Relaxed structures: Fm-3m Pb(111) on Fm-3m TiN(100)

5 cells of Pb(111) on 6 of TiN(100), with [1-21] along [011]; the film is strained by +2.4% and −1.5% in the plane and −0.3% along its normal. The learned potential PET-MAD placed the film on the substrate, for up to three pairs of terminations. DFT then relaxed up to 6 Å on each side of the interface, with the rest of the substrate held and the rest of the film rigid, and the same atoms of each slab alone.

The interface (N36Pb25Ti36), relaxed in r2SCAN+rVV10:
97
Lattice="-5.9858 0 0 -2.9929 -8.9787 0 0 0 38.4" pbc="T T F"
N -5.984 -5.986 6.722
N -2.991 -5.986 6.722
N -5.984 -2.993 6.722
N -2.991 -2.993 6.722
N -5.984 0 6.722
N -2.991 0 6.722
Ti -7.482 -7.485 6.904
Ti -4.489 -7.485 6.904
Ti -7.482 -4.492 6.904
Ti -4.489 -4.492 6.904
Ti -4.489 -1.499 6.904
Ti -1.496 -1.499 6.904
N -7.482 -7.484 8.885
N -4.49 -7.484 8.885
Ti -5.988 -5.988 8.905
Ti -2.995 -5.988 8.905
N -4.49 -4.491 8.885
N -1.497 -4.491 8.885
Ti -5.988 -2.995 8.905
Ti -2.995 -2.995 8.905
N -4.49 -1.498 8.885
N -1.497 -1.498 8.885
Ti -2.995 -0.002 8.905
Ti -0.002 -0.002 8.905
Ti -7.485 -7.482 10.985
Ti -4.492 -7.482 10.985
N -5.986 -5.987 11.015
N -2.993 -5.987 11.015
Ti -4.492 -4.49 10.985
Ti -1.499 -4.49 10.985
N -5.986 -2.994 11.015
N -2.993 -2.994 11.015
Ti -4.492 -1.497 10.985
Ti -1.499 -1.497 10.985
N -2.993 -0.001 11.015
N -0.001 -0.001 11.015
Ti -2.994 -8.978 13.128
N -7.483 -7.483 13.088
N -4.491 -7.482 13.089
Ti -5.987 -5.985 13.131
Ti -2.994 -5.987 13.128
N -4.49 -4.49 13.089
N -1.498 -4.489 13.088
Ti -5.986 -2.991 13.13
Ti -2.994 -2.996 13.128
N -4.49 -1.497 13.089
N -1.498 -1.496 13.089
Ti -2.994 -0.002 13.13
Ti -7.484 -7.483 15.2
Ti -4.491 -7.484 15.2
N -5.987 -5.987 15.245
N -2.993 -5.986 15.24
Ti -4.492 -4.489 15.2
Ti -1.497 -4.491 15.2
N -5.987 -2.994 15.244
N -2.993 -2.993 15.242
Ti -4.493 -1.496 15.2
Ti -1.497 -1.498 15.199
N -2.994 -0.001 15.244
N -0.001 0 15.241
Ti -2.994 -8.974 17.254
N -7.482 -7.485 17.328
N -4.484 -7.48 17.338
Ti -5.992 -5.986 17.252
Ti -2.993 -5.987 17.253
N -4.484 -4.493 17.336
N -1.496 -4.487 17.328
Ti -5.99 -2.985 17.253
Ti -2.994 -2.999 17.252
N -4.487 -1.502 17.331
N -1.494 -1.492 17.332
Ti -2.998 -0.009 17.251
Pb -5.288 -7.756 20.294
Pb -5.301 -4.184 20.295
Pb -2.335 -5.96 20.383
Pb -2.316 -2.364 20.352
Pb -5.325 -0.586 20.353
Pb -7.472 -7.762 22.986
Pb -1.487 -4.167 22.994
Pb -4.514 -2.378 23.029
Pb -1.524 -0.575 23.038
Pb -4.537 -5.967 23.061
Pb -3.744 -7.777 25.863
Pb -6.737 -5.981 25.863
Pb -3.744 -4.185 25.863
Pb -6.737 -2.389 25.863
Pb -3.744 -0.594 25.863
Pb -5.786 -7.778 28.778
Pb -2.793 -5.982 28.778
Pb -5.786 -4.186 28.778
Pb -2.793 -2.39 28.778
Pb -5.786 -0.595 28.778
Pb -7.811 -7.779 31.522
Pb -4.818 -5.983 31.522
Pb -1.825 -4.188 31.522
Pb -4.818 -2.392 31.522
Pb -1.825 -0.596 31.522

The strained slab of Fm-3m Pb(111) alone (Pb25), relaxed in r2SCAN+rVV10:
25
Lattice="-5.9858 0 0 -2.9929 -8.9787 0 0 0 25.6" pbc="T T F"
Pb -5.366 -7.751 7.315
Pb -2.374 -5.956 7.315
Pb -5.366 -4.16 7.315
Pb -2.374 -2.365 7.315
Pb -5.367 -0.568 7.315
Pb -7.435 -7.77 9.969
Pb -4.443 -5.975 9.969
Pb -1.449 -4.179 9.969
Pb -4.442 -2.383 9.969
Pb -1.45 -0.588 9.969
Pb -3.591 -7.767 12.791
Pb -6.585 -5.971 12.791
Pb -3.591 -4.176 12.791
Pb -6.585 -2.38 12.791
Pb -3.591 -0.584 12.791
Pb -5.633 -7.768 15.706
Pb -2.64 -5.972 15.706
Pb -5.633 -4.177 15.706
Pb -2.64 -2.381 15.706
Pb -5.633 -0.585 15.706
Pb -7.658 -7.769 18.45
Pb -4.665 -5.974 18.45
Pb -1.672 -4.178 18.45
Pb -4.665 -2.382 18.45
Pb -1.672 -0.586 18.45
